Relaxed crystal structures

Yb2Cu2In (P4/mbm), relaxed in r2SCAN:
{"group": "P4/mbm", "cell": {"a": 7.446, "c": 3.775}, "sites": [["Yb", "4g", 0.1795, 0.6795, 0], ["Cu", "4h", 0.3845, 0.8845, 0.5], ["In", "2b", 0, 0, 0.5]]}

Ac2Cu2In (P4/mbm), relaxed in r2SCAN:
{"group": "P4/mbm", "cell": {"a": 8.041, "c": 4.154}, "sites": [["Ac", "4g", 0.1816, 0.6816, 0], ["Cu", "4h", 0.3888, 0.8888, 0.5], ["In", "2b", 0, 0, 0.5]]}

Lu2Pt2Cu (P4/mbm), relaxed in r2SCAN:
{"group": "P4/mbm", "cell": {"a": 7.306, "c": 3.668}, "sites": [["Lu", "4g", 0.1663, 0.6663, 0], ["Pt", "4h", 0.3621, 0.8621, 0.5], ["Cu", "2b", 0, 0, 0.5]]}

La2Cu2Pb (P4/mbm), relaxed in r2SCAN:
{"group": "P4/mbm", "cell": {"a": 7.853, "c": 4.011}, "sites": [["La", "4g", 0.1775, 0.6775, 0], ["Cu", "4h", 0.3873, 0.8873, 0.5], ["Pb", "2b", 0, 0, 0.5]]}

Th2Cu2In (P4/mbm), relaxed in r2SCAN:
{"group": "P4/mbm", "cell": {"a": 7.202, "c": 4.377}, "sites": [["Th", "4g", 0.1706, 0.6706, 0], ["Cu", "4h", 0.3753, 0.8753, 0.5], ["In", "2b", 0, 0, 0.5]]}

Ce2Cu2In (P4/mbm), relaxed in r2SCAN:
{"group": "P4/mbm", "cell": {"a": 7.757, "c": 3.843}, "sites": [["Ce", "4g", 0.1775, 0.6775, 0], ["Cu", "4h", 0.3838, 0.8838, 0.5], ["In", "2b", 0, 0, 0.5]]}
